Relaxed crystal structures

Ta5B6 (Cmmm), relaxed in PBE:
{"group": "Cmmm", "cell": {"a": 3.153, "b": 22.75, "c": 3.301}, "sites": [["Ta", "2a", 0, 0, 0], ["Ta", "4i", 0, 0.3857, 0], ["Ta", "4j", 0, 0.1944, 0.5], ["B", "4i", 0, 0.2732, 0], ["B", "4j", 0, 0.0824, 0.5], ["B", "4j", 0, 0.4604, 0.5]]}

TaCoB (Pnma), relaxed in PBE:
{"group": "Pnma", "cell": {"a": 5.822, "b": 3.331, "c": 6.77}, "sites": [["Ta", "4c", 0.025, 0.25, 0.6818], ["Co", "4c", 0.144, 0.25, 0.0601], ["B", "4c", 0.7712, 0.25, 0.1211]]}

TaNiB (Cmcm), relaxed in PBE:
{"group": "Cmcm", "cell": {"a": 3.289, "b": 13.322, "c": 3.067}, "sites": [["Ta", "4c", 0, 0.4017, 0.25], ["Ni", "4c", 0, 0.2038, 0.25], ["B", "4c", 0, 0.0351, 0.25]]}

Ta2WB4 (Immm), relaxed in PBE:
{"group": "Immm", "cell": {"a": 3.127, "b": 13.96, "c": 3.281}, "sites": [["W", "2a", 0, 0, 0], ["Ta", "4h", 0, 0.3156, 0.5], ["B", "4h", 0, 0.1328, 0.5], ["B", "4g", 0, 0.4368, 0]]}

Ta2FeB2 (P4/mbm), relaxed in PBE:
{"group": "P4/mbm", "cell": {"a": 5.871, "c": 3.287}, "sites": [["Ta", "4h", 0.1806, 0.6806, 0.5], ["Fe", "2a", 0, 0, 0], ["B", "4g", 0.3906, 0.8906, 0]]}

Ta2CoB2 (P4/mbm), relaxed in PBE:
{"group": "P4/mbm", "cell": {"a": 5.79, "c": 3.35}, "sites": [["Ta", "4h", 0.1809, 0.6809, 0.5], ["Co", "2a", 0, 0, 0], ["B", "4g", 0.389, 0.889, 0]]}

Ta2CoB2 (P4/mbm), no spin, relaxed in PBE:
{"group": "P4/mbm", "cell": {"a": 5.706, "c": 3.433}, "sites": [["Ta", "4h", 0.1787, 0.6787, 0.5], ["Co", "2a", 0, 0, 0], ["B", "4g", 0.3848, 0.8848, 0]]}

TaCoB (P-62m), relaxed in PBE:
{"group": "P-62m", "cell": {"a": 5.926, "c": 3.255}, "sites": [["Ta", "3g", 0.588, 0, 0.5], ["Co", "3f", 0.2426, 0, 0], ["B", "2c", "1/3", "2/3", 0], ["B", "1b", 0, 0, 0.5]]}

TaCoB (P-62m), no spin, relaxed in PBE:
{"group": "P-62m", "cell": {"a": 5.857, "c": 3.316}, "sites": [["Ta", "3g", 0.5864, 0, 0.5], ["Co", "3f", 0.2397, 0, 0], ["B", "2c", "1/3", "2/3", 0], ["B", "1b", 0, 0, 0.5]]}

TaNiB (P-62m), relaxed in PBE:
{"group": "P-62m", "cell": {"a": 5.909, "c": 3.303}, "sites": [["Ta", "3g", 0.5897, 0, 0.5], ["Ni", "3f", 0.2478, 0, 0], ["B", "2c", "1/3", "2/3", 0], ["B", "1b", 0, 0, 0.5]]}
